Relaxed point defects in Sr3Sn4Se7 (P21/c)

Each is one defect in a periodic cell, named by the atoms that it adds and removes. Nearby atoms may have rearranged, and its site needn't be the most stable one. Unless it was free, the lattice is the bulk crystal's, which may come from another functional.

One Se vacancy (Se55Sn32Sr24, charge +2), loosely relaxed in r2SCAN+rVV10:
111
Lattice="-2.0524 0 12.2346 -1.0262 -12.1499 6.1173 20.8959 0 5.5737" pbc="T T T"
Se 0.246 -1.484 1.704
Sn 2.938 -1.515 2.107
Sr -0.532 -1.513 4.723
Se -0.296 -4.59 4.789
Sn 2.394 -4.568 5.201
Se 5.904 -4.577 5.345
Sr 5.638 -1.518 5.312
Se 2.503 -1.839 5.55
Sn 8.652 -4.669 5.937
Se 8.69 -1.866 6.204
Sn 11.509 -1.564 6.471
Sr 14.782 -4.573 6.665
Se 14.954 -1.478 6.704
Se 11.665 -4.229 6.943
Sn 17.673 -1.511 7.094
Se 1.596 -10.301 7.267
Se 17.744 -4.246 7.538
Sn 1.661 -7.57 7.604
Se 7.666 -10.297 7.777
Sr -0.987 -4.586 7.808
Se -0.787 -1.51 7.836
Se 4.367 -7.559 8.038
Sr 4.577 -10.665 8.087
Sn 7.874 -7.64 8.173
Sr 5.169 -4.609 8.213
Sn 1.923 -1.498 8.21
Se 5.367 -1.564 8.448
Se 10.655 -7.905 8.487
Se 2.092 -4.241 8.691
Sn 10.739 -10.71 8.9
Sn 8.126 -1.407 8.894
Se 16.867 -7.891 9.176
Se 13.464 -10.644 9.384
Sr 13.743 -7.583 9.41
Se 8.163 -4.236 9.409
Sn 11.025 -4.522 9.567
Sr 14.254 -1.484 9.722
Se 14.42 -4.579 9.763
Sr 19.863 -7.589 10.025
Se 11.134 -1.86 9.973
Sn 17.136 -4.571 10.206
Se 1.077 -7.922 10.281
Se 17.225 -1.839 10.557
Sn 1.103 -10.658 10.721
Se 7.107 -7.852 10.798
Sr -1.527 -1.514 10.845
Se -1.158 -4.615 10.941
Se 3.845 -10.727 11.089
Sr 4.012 -7.756 11.098
Sn 7.316 -10.531 11.267
Sn 1.501 -4.541 11.347
Sr 4.619 -1.318 11.409
Se 10.12 -10.294 11.598
Se 1.53 -1.821 11.667
Sn 10.251 -7.532 11.889
Sn 7.9 -4.607 12.137
Se 16.346 -10.314 12.28
Se 7.63 -1.859 12.307
Se 12.948 -7.564 12.419
Sr 13.226 -10.628 12.493
Sn 16.428 -7.576 12.614
Sn 10.467 -1.504 12.576
Sr 13.764 -4.589 12.779
Se 13.875 -1.506 12.821
Se 19.123 -7.557 13.042
Sr 19.349 -10.636 13.091
Se 10.493 -4.251 13.058
Sn 16.623 -1.528 13.214
Se 0.585 -10.308 13.393
Sn 0.645 -7.573 13.717
Se 16.748 -4.257 13.655
Se 6.651 -10.328 13.892
Sr -2.073 -4.565 13.918
Se 3.386 -7.545 14.094
Sr 3.567 -10.667 14.198
Sn 6.85 -7.671 14.291
Se 4.355 -1.57 14.482
Se 9.64 -7.928 14.603
Sr 4.059 -4.6 14.603
Se 0.958 -4.255 14.763
Sn 9.729 -10.727 15.032
Sn 7.093 -1.406 15.023
Se 15.83 -7.892 15.291
Se 12.451 -10.639 15.505
Sr 12.705 -7.583 15.533
Se 7.129 -4.224 15.467
Sn 15.896 -10.624 15.73
Sn 9.879 -4.526 15.812
Se 13.39 -4.582 15.86
Sr 13.258 -1.483 15.852
Se 18.613 -10.661 16.11
Sr 18.824 -7.583 16.141
Se 10.137 -1.864 16.08
Sn 16.092 -4.573 16.307
Se 0.069 -7.889 16.394
Se 16.236 -1.848 16.673
Sn 0.085 -10.608 16.831
Se 6.147 -7.895 16.923
Se 2.823 -10.615 17.204
Sr 3.046 -7.569 17.237
Sn 6.322 -10.535 17.399
Se 9.12 -10.297 17.73
Sn 9.232 -7.5 18.01
Se 15.328 -10.321 18.402
Se 11.939 -7.571 18.539
Sr 12.214 -10.629 18.61
Sn 15.406 -7.585 18.735
Sr 18.332 -10.646 19.209
Se 18.11 -7.564 19.159
Sn 14.873 -10.621 21.848
Se 17.59 -10.671 22.225

One Sr vacancy (Se56Sn32Sr23, charge -2), relaxed in r2SCAN+rVV10:
111
Lattice="-2.0524 0 12.2346 -1.0262 -12.1499 6.1173 20.8959 0 5.5737" pbc="T T T"
Se 0.242 -1.489 1.702
Sn 3.023 -1.445 2.063
Sr -0.484 -1.498 4.718
Se -0.287 -4.589 4.767
Sn 2.436 -4.597 5.167
Sr 5.621 -1.488 5.301
Se 5.867 -4.581 5.382
Se 2.5 -1.854 5.525
Sn 8.581 -4.689 5.905
Se 8.685 -1.883 6.195
Sn 11.474 -1.572 6.508
Sr 14.754 -4.564 6.66
Se 14.975 -1.474 6.695
Se 11.669 -4.225 7.011
Sn 17.702 -1.512 7.082
Se 1.637 -10.365 7.287
Se 17.749 -4.249 7.515
Sn 1.79 -7.665 7.58
Se 7.716 -10.364 7.84
Sr -1.003 -4.572 7.788
Se -0.796 -1.489 7.819
Se 4.445 -7.526 8.024
Sn 7.768 -7.716 8.174
Sn 1.932 -1.514 8.191
Sr 5.095 -4.575 8.399
Se 5.352 -1.515 8.442
Se 10.668 -7.884 8.484
Se 1.97 -4.24 8.626
Sn 10.638 -10.674 8.854
Sn 8.074 -1.426 8.888
Se 16.881 -7.879 9.207
Se 8.17 -4.235 9.313
Se 13.498 -10.634 9.369
Sr 13.718 -7.583 9.397
Sn 10.939 -4.514 9.63
Sr 14.248 -1.488 9.707
Se 14.458 -4.585 9.766
Se 11.158 -1.857 10.034
Sr 19.929 -7.602 10.051
Sn 17.159 -4.577 10.192
Se 1.101 -7.904 10.263
Se 17.247 -1.837 10.53
Sn 1.287 -10.645 10.663
Se 7.185 -7.887 10.83
Sr -1.526 -1.496 10.844
Se -1.307 -4.583 10.887
Se 3.927 -10.677 11.132
Sr 4.084 -7.634 11.056
Sn 7.221 -10.554 11.243
Sn 1.409 -4.575 11.305
Se 4.829 -4.562 11.498
Sr 4.58 -1.427 11.528
Se 10.117 -10.29 11.564
Se 1.466 -1.831 11.623
Sn 10.221 -7.507 11.868
Sn 7.534 -4.661 12.025
Se 16.355 -10.328 12.313
Se 7.657 -1.868 12.302
Sr 13.179 -10.636 12.447
Se 12.96 -7.572 12.415
Sn 16.429 -7.592 12.628
Sn 10.442 -1.573 12.647
Sr 13.729 -4.571 12.778
Se 13.952 -1.482 12.809
Sr 19.433 -10.628 13.105
Se 19.119 -7.552 13.053
Se 10.635 -4.228 13.129
Sn 16.666 -1.513 13.199
Se 0.566 -10.314 13.337
Se 16.725 -4.249 13.633
Sn 0.69 -7.593 13.712
Se 6.66 -10.305 13.911
Sr -2.031 -4.564 13.908
Se 3.381 -7.572 14.127
Sr 3.543 -10.659 14.186
Sn 6.841 -7.653 14.302
Sr 4.086 -4.595 14.515
Se 9.646 -7.92 14.59
Se 4.294 -1.571 14.566
Se 0.951 -4.24 14.735
Sn 9.681 -10.718 15.025
Sn 6.957 -1.42 14.99
Se 15.844 -7.883 15.319
Se 7.154 -4.252 15.437
Se 12.446 -10.635 15.481
Sr 12.686 -7.571 15.515
Sn 15.899 -10.622 15.736
Sn 9.917 -4.503 15.758
Sr 13.212 -1.486 15.823
Se 13.44 -4.584 15.884
Se 18.604 -10.659 16.115
Se 10.132 -1.849 16.142
Sr 18.884 -7.59 16.162
Sn 16.136 -4.572 16.312
Se 0.085 -7.901 16.385
Se 16.213 -1.833 16.645
Sn 0.245 -10.651 16.909
Se 6.17 -7.893 16.945
Se 2.937 -10.652 17.18
Sr 3.053 -7.635 17.289
Sn 6.242 -10.559 17.45
Se 9.134 -10.282 17.713
Sn 9.205 -7.495 18.018
Se 15.324 -10.321 18.42
Se 11.96 -7.572 18.534
Sr 12.164 -10.64 18.591
Sn 15.405 -7.586 18.754
Sr 18.364 -10.637 19.23
Se 18.107 -7.562 19.17
Sn 14.856 -10.618 21.865
Se 17.584 -10.667 22.229

One Sn vacancy (Se56Sn31Sr24, charge -2), loosely relaxed in r2SCAN+rVV10:
111
Lattice="-2.0524 0 12.2346 -1.0262 -12.1499 6.1173 20.8959 0 5.5737" pbc="T T T"
Se 0.235 -1.5 1.689
Sn 2.98 -1.545 2.039
Sr -0.514 -1.518 4.703
Se -0.268 -4.583 4.757
Sn 2.461 -4.552 5.171
Se 5.866 -4.573 5.435
Sr 5.67 -1.526 5.358
Se 2.507 -1.813 5.478
Sn 8.635 -4.63 5.977
Se 8.702 -1.826 6.231
Sn 11.48 -1.611 6.516
Sr 14.755 -4.575 6.621
Se 14.972 -1.481 6.673
Se 11.672 -4.256 7.013
Sn 17.685 -1.534 7.06
Se 1.621 -10.327 7.303
Se 17.756 -4.267 7.491
Sn 1.721 -7.582 7.643
Se 7.701 -10.271 7.836
Sr -1.092 -4.559 7.784
Se -0.795 -1.483 7.796
Sr 4.619 -10.672 8.118
Se 4.415 -7.59 8.074
Sn 7.888 -7.599 8.182
Sn 1.938 -1.554 8.168
Se 10.675 -7.923 8.438
Se 5.343 -1.538 8.449
Sr 5.139 -4.602 8.479
Se 1.942 -4.282 8.544
Sn 10.729 -10.73 8.89
Sn 8.122 -1.545 8.96
Se 16.868 -7.874 9.209
Se 8.127 -4.251 9.281
Se 13.497 -10.631 9.359
Sr 13.698 -7.555 9.385
Sn 10.795 -4.508 9.65
Se 14.472 -4.584 9.747
Sr 14.225 -1.507 9.682
Sr 19.894 -7.574 10.041
Se 11.146 -1.855 10.043
Sn 17.152 -4.566 10.18
Se 1.155 -7.88 10.33
Se 17.233 -1.822 10.504
Sn 1.188 -10.622 10.743
Se 7.253 -7.853 10.829
Se -1.528 -4.569 10.835
Sr -1.563 -1.534 10.818
Se 3.891 -10.687 11.136
Sr 4.18 -7.612 11.196
Sn 7.371 -10.532 11.281
Sn 1.587 -4.537 11.28
Se 4.476 -4.589 11.488
Sr 4.652 -1.568 11.489
Se 10.157 -10.273 11.574
Se 1.467 -1.785 11.586
Sn 10.217 -7.408 11.872
Se 16.351 -10.333 12.315
Se 13.002 -7.576 12.409
Se 7.677 -1.629 12.361
Sr 13.19 -10.637 12.451
Sn 16.425 -7.589 12.646
Sr 13.59 -4.546 12.744
Sn 10.369 -1.62 12.665
Se 13.953 -1.47 12.785
Sr 19.375 -10.651 13.104
Se 19.154 -7.578 13.057
Se 10.474 -4.32 13.056
Sn 16.644 -1.531 13.18
Se 0.596 -10.325 13.415
Se 16.639 -4.268 13.564
Sn 0.691 -7.581 13.759
Se 6.691 -10.303 13.912
Sr -2.015 -4.579 13.874
Sr 3.605 -10.676 14.246
Se 3.382 -7.587 14.195
Sn 6.849 -7.626 14.315
Se 9.655 -7.944 14.57
Sr 4.222 -4.597 14.552
Se 4.316 -1.514 14.567
Se 1.003 -4.276 14.708
Sn 9.687 -10.742 14.993
Sn 7.104 -1.433 15.004
Se 15.861 -7.876 15.334
Se 12.468 -10.637 15.473
Sr 12.696 -7.557 15.501
Se 7.158 -4.229 15.475
Sn 9.946 -4.528 15.699
Sn 15.896 -10.611 15.75
Se 13.346 -4.566 15.842
Sr 13.196 -1.503 15.792
Se 18.625 -10.661 16.123
Se 10.127 -1.85 16.118
Sr 18.899 -7.576 16.164
Sn 16.177 -4.548 16.267
Se 0.096 -7.891 16.437
Se 16.194 -1.803 16.613
Sn 0.16 -10.637 16.865
Se 6.181 -7.9 16.949
Se 2.866 -10.686 17.254
Sr 3.103 -7.578 17.297
Sn 6.327 -10.622 17.438
Se 9.127 -10.289 17.691
Sn 9.191 -7.466 17.964
Se 15.316 -10.325 18.427
Se 11.953 -7.584 18.522
Sr 12.151 -10.649 18.566
Sn 15.397 -7.586 18.758
Sr 18.34 -10.646 19.223
Se 18.111 -7.575 19.176
Sn 14.866 -10.615 21.869
Se 17.594 -10.656 22.241

One interstitial Se atom (Se57Sn32Sr24, charge -2), relaxed in r2SCAN+rVV10:
113
Lattice="-2.0524 0 12.2346 -1.0262 -12.1499 6.1173 20.8959 0 5.5737" pbc="T T T"
Se 0.07 -1.506 1.674
Sn 2.936 -1.528 2.05
Sr -0.578 -1.524 4.704
Se -0.361 -4.585 4.773
Sn 2.373 -4.598 5.169
Se 5.824 -4.591 5.433
Sr 5.56 -1.535 5.371
Se 2.432 -1.829 5.507
Sn 8.597 -4.736 5.953
Se 8.61 -1.81 6.159
Sn 11.413 -1.559 6.47
Sr 14.664 -4.586 6.611
Se 14.837 -1.516 6.618
Se 11.562 -4.243 6.958
Sn 17.613 -1.529 6.999
Se 7.164 -8.941 7.111
Se 1.783 -10.363 7.424
Se 17.66 -4.291 7.45
Sn 1.684 -7.563 7.741
Sr -1.094 -4.569 7.787
Se -0.876 -1.502 7.807
Sr 4.903 -10.565 8.216
Se 4.29 -7.466 8.17
Sn 1.863 -1.52 8.184
Se 10.894 -8.126 8.445
Sn 8.364 -7.071 8.379
Sr 5.024 -4.53 8.448
Se 5.268 -1.477 8.461
Se 1.892 -4.274 8.623
Se 8.049 -11.371 8.809
Sn 10.807 -10.938 8.914
Sn 8.028 -1.258 8.9
Se 16.987 -7.842 9.284
Se 8.049 -3.997 9.331
Se 13.827 -10.667 9.432
Sr 13.848 -7.619 9.393
Sn 10.824 -4.48 9.584
Sr 14.15 -1.52 9.647
Se 14.382 -4.591 9.714
Se 11.061 -1.838 9.995
Sr 20.013 -7.605 10.116
Sn 17.096 -4.563 10.139
Se 1.167 -7.879 10.427
Se 17.161 -1.796 10.458
Sn 1.278 -10.635 10.808
Se 7.366 -8.007 10.758
Sr -1.66 -1.518 10.828
Se -1.394 -4.589 10.887
Se 4.013 -10.677 11.205
Sr 4.244 -7.614 11.246
Sn 1.33 -4.559 11.31
Sn 7.541 -10.682 11.416
Sr 4.545 -1.544 11.507
Se 10.412 -10.362 11.635
Se 4.774 -4.601 11.559
Se 1.363 -1.802 11.593
Sn 10.351 -7.583 11.797
Sn 7.535 -4.694 12.037
Se 16.517 -10.384 12.407
Se 13.117 -7.583 12.412
Se 7.562 -1.961 12.398
Sr 13.409 -10.629 12.503
Sn 10.323 -1.621 12.626
Sn 16.48 -7.616 12.689
Sr 13.676 -4.569 12.727
Se 13.881 -1.499 12.754
Se 19.181 -7.564 13.119
Se 10.584 -4.291 13.079
Sn 16.6 -1.523 13.141
Sr 19.546 -10.617 13.172
Se 0.651 -10.348 13.49
Se 16.662 -4.283 13.574
Sn 0.715 -7.572 13.827
Sr -2.137 -4.56 13.909
Sn 6.938 -7.621 14.128
Se 3.403 -7.57 14.233
Sr 3.645 -10.624 14.293
Se 6.721 -10.353 14.294
Se 9.735 -7.924 14.503
Sr 4.04 -4.603 14.581
Se 4.014 -1.549 14.55
Se 0.881 -4.308 14.726
Sn 9.727 -10.697 14.943
Sn 6.917 -1.852 15.189
Se 15.904 -7.856 15.394
Se 7.217 -4.853 15.396
Se 12.552 -10.658 15.492
Sr 12.747 -7.613 15.496
Sn 9.897 -4.654 15.724
Sr 13.051 -1.551 15.749
Sn 15.952 -10.611 15.805
Se 13.38 -4.611 15.835
Se 9.902 -1.89 16.035
Se 18.696 -10.663 16.178
Sr 18.931 -7.605 16.216
Sn 16.074 -4.548 16.262
Se 0.176 -7.881 16.508
Se 16.081 -1.779 16.547
Se 6.327 -7.782 16.689
Sn 0.176 -10.658 16.958
Se 2.901 -10.736 17.273
Sn 6.337 -10.375 17.298
Sr 3.206 -7.63 17.395
Se 9.211 -10.3 17.641
Sn 9.28 -7.556 17.952
Se 15.394 -10.366 18.489
Se 12.063 -7.596 18.519
Sr 12.224 -10.642 18.589
Sn 15.446 -7.605 18.809
Se 18.174 -7.577 19.229
Sr 18.418 -10.636 19.288
Sn 14.911 -10.612 21.933
Se 17.741 -10.648 22.312

One interstitial Sr atom (Se56Sn32Sr25, charge +2), loosely relaxed in r2SCAN+rVV10:
113
Lattice="-2.0524 0 12.2346 -1.0262 -12.1499 6.1173 20.8959 0 5.5737" pbc="T T T"
Se 0.291 -1.474 1.706
Sn 2.959 -1.525 2.093
Se -0.306 -4.604 4.746
Sr -0.583 -1.55 4.689
Sn 2.371 -4.572 5.181
Sr 5.514 -1.564 5.28
Se 5.881 -4.578 5.352
Se 2.426 -1.837 5.505
Sn 8.6 -4.514 5.875
Se 8.679 -1.81 6.167
Sn 11.538 -1.553 6.648
Sr 14.752 -4.539 6.664
Se 15.029 -1.447 6.752
Se 11.623 -4.288 6.89
Se 1.595 -10.315 7.244
Sn 17.724 -1.538 7.153
Sn 7.955 -7.247 7.368
Sn 1.66 -7.57 7.539
Se 17.737 -4.278 7.539
Sr -1.005 -4.564 7.774
Se -0.815 -1.486 7.798
Se 7.589 -10.116 7.852
Se 4.339 -7.545 8.039
Sr 4.548 -10.619 8.08
Se 10.656 -7.396 8.139
Sn 1.892 -1.521 8.176
Sr 5.102 -4.582 8.367
Se 5.33 -1.503 8.383
Se 1.985 -4.25 8.625
Sn 8.046 -1.392 8.867
Se 16.816 -7.953 9.12
Sn 11.029 -11.674 9.185
Se 8.142 -4.193 9.292
Se 13.551 -10.725 9.405
Sr 13.687 -7.594 9.36
Sn 10.927 -4.533 9.486
Sr 14.242 -1.505 9.738
Se 14.399 -4.605 9.754
Sr 9.174 -8.994 10.038
Sr 19.819 -7.577 9.979
Se 11.125 -1.789 9.964
Se 0.941 -7.927 10.203
Sn 17.106 -4.622 10.194
Se 17.206 -1.882 10.549
Sn 0.953 -10.603 10.732
Sr -1.473 -1.499 10.831
Se -1.27 -4.577 10.884
Se 3.878 -10.665 11.143
Sr 3.797 -7.467 11.106
Se 6.788 -7.877 11.242
Sn 1.385 -4.559 11.299
Sr 4.616 -1.466 11.417
Se 4.854 -4.524 11.49
Sn 6.622 -10.575 11.624
Se 1.52 -1.852 11.665
Se 10.445 -10.922 11.776
Sn 7.511 -4.623 11.954
Se 16.431 -10.314 12.237
Sn 10.443 -6.669 12.157
Se 7.692 -1.854 12.3
Se 12.986 -7.464 12.409
Sn 10.465 -1.512 12.519
Sr 13.376 -10.58 12.555
Sn 16.479 -7.566 12.558
Sr 13.866 -4.537 12.818
Se 13.922 -1.476 12.835
Se 19.137 -7.55 13.007
Sr 19.39 -10.632 13.06
Sn 16.667 -1.511 13.207
Se 10.741 -4.22 13.271
Se 0.55 -10.267 13.381
Sn 0.657 -7.521 13.722
Se 16.781 -4.246 13.685
Sr -2.063 -4.558 13.881
Sn 6.888 -7.542 14.064
Sr 3.484 -10.648 14.244
Se 3.375 -7.551 14.159
Se 6.562 -10.25 14.25
Se 9.676 -7.915 14.478
Sr 4.079 -4.566 14.496
Se 4.424 -1.465 14.55
Se 0.957 -4.259 14.745
Sn 7.089 -1.35 14.986
Sn 9.774 -10.811 15.059
Se 15.831 -7.954 15.223
Se 12.486 -10.64 15.533
Sr 12.772 -7.575 15.538
Se 7.182 -4.153 15.459
Sn 15.941 -10.667 15.721
Sn 9.84 -4.704 15.855
Se 13.505 -4.605 15.913
Sr 13.44 -1.518 15.902
Se 18.701 -10.663 16.097
Sr 18.776 -7.545 16.112
Se 10.388 -2.054 16.317
Se 0.013 -7.923 16.366
Sn 16.178 -4.627 16.354
Se 16.338 -1.904 16.742
Sn 0.123 -10.654 16.83
Se 6.095 -7.942 17.033
Se 2.847 -10.647 17.239
Sr 2.935 -7.556 17.229
Sn 6.305 -10.598 17.538
Sn 9.331 -7.517 17.741
Se 9.145 -10.317 17.761
Se 15.366 -10.334 18.367
Se 11.966 -7.566 18.506
Sr 12.245 -10.621 18.625
Sn 15.421 -7.584 18.695
Se 18.108 -7.555 19.133
Sr 18.355 -10.63 19.203
Sn 14.933 -10.681 21.819
Se 17.627 -10.66 22.204

One interstitial Sn atom (Se56Sn33Sr24, charge +2), loosely relaxed in r2SCAN+rVV10:
113
Lattice="-2.0524 0 12.2346 -1.0262 -12.1499 6.1173 20.8959 0 5.5737" pbc="T T T"
Se 0.267 -1.474 1.695
Sn 2.943 -1.524 2.09
Se -0.302 -4.602 4.746
Sr -0.567 -1.53 4.687
Sn 2.371 -4.582 5.187
Sr 5.503 -1.563 5.277
Se 5.892 -4.59 5.363
Se 2.431 -1.845 5.516
Sn 8.589 -4.572 5.871
Se 8.67 -1.863 6.158
Sr 14.778 -4.538 6.63
Sn 11.489 -1.557 6.56
Se 14.986 -1.445 6.69
Se 11.644 -4.23 6.912
Sn 17.69 -1.511 7.104
Se 1.63 -10.329 7.313
Sn 8.101 -7.27 7.549
Se 17.743 -4.25 7.519
Sn 1.69 -7.584 7.596
Sr -1.005 -4.574 7.769
Se -0.802 -1.49 7.8
Se 10.794 -7.612 8.034
Se 4.392 -7.551 8.09
Sr 4.626 -10.61 8.16
Se 7.761 -10.079 8.204
Sn 1.891 -1.524 8.189
Sr 5.09 -4.578 8.373
Se 5.341 -1.508 8.394
Se 1.984 -4.255 8.632
Sn 8.051 -1.435 8.878
Sn 10.862 -11.494 8.952
Se 16.854 -7.93 9.122
Se 13.452 -10.72 9.333
Sr 13.727 -7.603 9.309
Se 8.166 -4.237 9.298
Sn 10.968 -4.533 9.506
Se 14.412 -4.603 9.72
Sr 14.287 -1.5 9.699
Se 11.164 -1.828 9.908
Sr 19.859 -7.589 9.985
Sn 9.143 -8.585 10.187
Se 0.966 -7.932 10.249
Sn 17.121 -4.61 10.176
Se 17.233 -1.876 10.538
Sn 1.027 -10.63 10.765
Sr -1.508 -1.512 10.822
Se -1.271 -4.586 10.88
Sr 3.816 -7.505 11.149
Se 3.857 -10.68 11.187
Sn 1.382 -4.572 11.306
Sr 4.596 -1.503 11.422
Se 10.08 -10.742 11.475
Se 6.78 -8.096 11.474
Se 4.884 -4.578 11.495
Se 1.499 -1.854 11.66
Sn 6.733 -10.766 11.79
Sn 7.541 -4.648 11.969
Sn 10.389 -6.62 12.138
Se 16.326 -10.305 12.229
Se 12.923 -7.48 12.325
Se 7.701 -1.892 12.273
Sr 13.178 -10.61 12.428
Sn 16.459 -7.569 12.549
Sn 10.478 -1.507 12.458
Sr 13.891 -4.561 12.777
Se 13.943 -1.481 12.79
Se 19.125 -7.562 12.997
Sr 19.351 -10.637 13.058
Sn 16.671 -1.504 13.193
Se 10.785 -4.153 13.273
Se 0.529 -10.287 13.412
Se 16.79 -4.234 13.671
Sn 0.661 -7.545 13.76
Sr -2.073 -4.551 13.876
Se 3.39 -7.564 14.202
Sn 6.861 -7.608 14.241
Sr 3.451 -10.661 14.284
Se 9.677 -7.944 14.432
Se 6.545 -10.332 14.463
Sr 4.054 -4.573 14.492
Se 4.41 -1.479 14.541
Se 0.944 -4.267 14.75
Sn 9.758 -10.795 15.022
Sn 7.088 -1.392 14.974
Se 15.828 -7.925 15.222
Se 7.172 -4.195 15.443
Se 12.483 -10.648 15.459
Sr 12.759 -7.579 15.46
Sn 15.925 -10.649 15.692
Sr 13.367 -1.516 15.835
Sn 9.871 -4.618 15.852
Se 13.494 -4.601 15.87
Se 18.659 -10.66 16.085
Sr 18.782 -7.557 16.101
Se 10.276 -1.942 16.214
Sn 16.16 -4.615 16.337
Se 0.043 -7.931 16.421
Se 16.286 -1.88 16.695
Sn 0.167 -10.657 16.899
Se 6.093 -7.966 17.181
Se 2.922 -10.652 17.322
Sr 2.963 -7.56 17.275
Sn 6.324 -10.583 17.723
Se 9.181 -10.306 17.691
Sn 9.4 -7.513 17.678
Se 15.354 -10.314 18.353
Se 12.042 -7.563 18.439
Sr 12.251 -10.626 18.569
Sn 15.45 -7.571 18.688
Se 18.15 -7.558 19.136
Sr 18.331 -10.639 19.188
Sn 14.916 -10.661 21.816
Se 17.618 -10.67 22.21

Se in place of one Sn atom (Se57Sn31Sr24, charge +2), loosely relaxed in r2SCAN+rVV10:
112
Lattice="-2.0524 0 12.2346 -1.0262 -12.1499 6.1173 20.8959 0 5.5737" pbc="T T T"
Se 0.236 -1.513 1.726
Sn 2.934 -1.524 2.101
Sr -0.579 -1.533 4.72
Se -0.232 -4.612 4.797
Sn 2.434 -4.554 5.193
Sr 5.535 -1.514 5.229
Se 6.129 -4.568 5.388
Se 2.446 -1.818 5.538
Sn 8.694 -4.104 6.017
Se 8.716 -1.491 6.09
Sn 11.63 -1.483 6.437
Sr 14.738 -4.578 6.654
Se 14.919 -1.496 6.732
Se 11.393 -4.287 6.885
Sn 17.665 -1.546 7.108
Se 1.623 -10.328 7.258
Se 17.726 -4.279 7.533
Sn 1.708 -7.6 7.604
Sr -1.077 -4.578 7.792
Se -0.855 -1.499 7.824
Se 7.719 -10.475 7.861
Se 4.431 -7.58 8.021
Sr 4.598 -10.675 8.061
Sr 5.009 -4.574 8.246
Sn 1.851 -1.505 8.202
Sn 7.883 -7.768 8.251
Se 5.343 -1.512 8.346
Se 10.693 -7.942 8.533
Se 1.941 -4.245 8.648
Se 8.17 -4.329 8.671
Sn 8.043 -1.37 8.861
Sn 10.808 -10.732 8.969
Se 16.901 -7.888 9.189
Se 13.526 -10.645 9.427
Sr 13.776 -7.601 9.451
Sn 10.821 -4.606 9.582
Se 14.341 -4.583 9.735
Sr 14.201 -1.496 9.741
Se 11.088 -1.945 9.921
Sr 19.904 -7.605 10.034
Sn 17.059 -4.597 10.181
Se 1.115 -7.89 10.281
Se 17.174 -1.855 10.543
Sn 1.166 -10.619 10.714
Sr -1.575 -1.519 10.849
Se 7.218 -7.801 10.9
Se -1.297 -4.606 10.914
Se 3.912 -10.679 11.082
Sr 4.087 -7.632 11.108
Sn 1.36 -4.566 11.317
Sr 4.478 -1.448 11.33
Sn 7.336 -10.444 11.354
Se 4.825 -4.559 11.418
Se 10.185 -10.351 11.676
Se 1.422 -1.83 11.662
Sn 10.275 -7.507 11.937
Se 7.537 -2.035 12.101
Se 7.097 -4.427 12.233
Se 16.389 -10.344 12.296
Sr 13.281 -10.611 12.531
Se 12.996 -7.575 12.462
Sn 10.521 -1.713 12.542
Sn 16.452 -7.601 12.623
Sr 13.649 -4.579 12.787
Se 13.782 -1.493 12.825
Se 19.154 -7.57 13.047
Sr 19.391 -10.645 13.101
Se 10.449 -4.365 13.068
Sn 16.572 -1.542 13.196
Se 0.591 -10.297 13.379
Se 16.659 -4.269 13.633
Sn 0.701 -7.562 13.731
Sr -2.021 -4.59 13.933
Se 6.665 -10.294 14.041
Se 3.423 -7.56 14.14
Sr 3.56 -10.648 14.174
Sn 6.887 -7.634 14.427
Sr 4.283 -4.622 14.477
Se 4.385 -1.548 14.481
Se 9.67 -7.915 14.667
Se 1.056 -4.257 14.783
Sn 7.081 -1.372 14.886
Sn 9.755 -10.703 15.057
Se 15.869 -7.893 15.305
Se 12.473 -10.643 15.537
Sr 12.75 -7.584 15.57
Sn 15.918 -10.629 15.736
Sn 10.039 -4.53 15.75
Se 7.23 -4.299 15.671
Se 13.407 -4.574 15.887
Sr 13.264 -1.473 15.879
Se 18.634 -10.679 16.114
Sr 18.867 -7.606 16.149
Se 10.172 -1.846 16.087
Sn 16.108 -4.591 16.31
Se 0.109 -7.87 16.404
Se 16.216 -1.855 16.683
Sn 0.148 -10.602 16.821
Se 6.221 -7.893 17.08
Se 2.885 -10.624 17.2
Sr 3.088 -7.555 17.24
Sn 6.375 -10.565 17.448
Se 9.17 -10.336 17.768
Sn 9.271 -7.545 18.045
Se 15.353 -10.344 18.412
Sr 12.239 -10.605 18.645
Se 11.988 -7.562 18.586
Sn 15.432 -7.599 18.741
Sr 18.358 -10.631 19.216
Se 18.136 -7.565 19.166
Sn 14.905 -10.622 21.858
Se 17.617 -10.675 22.233
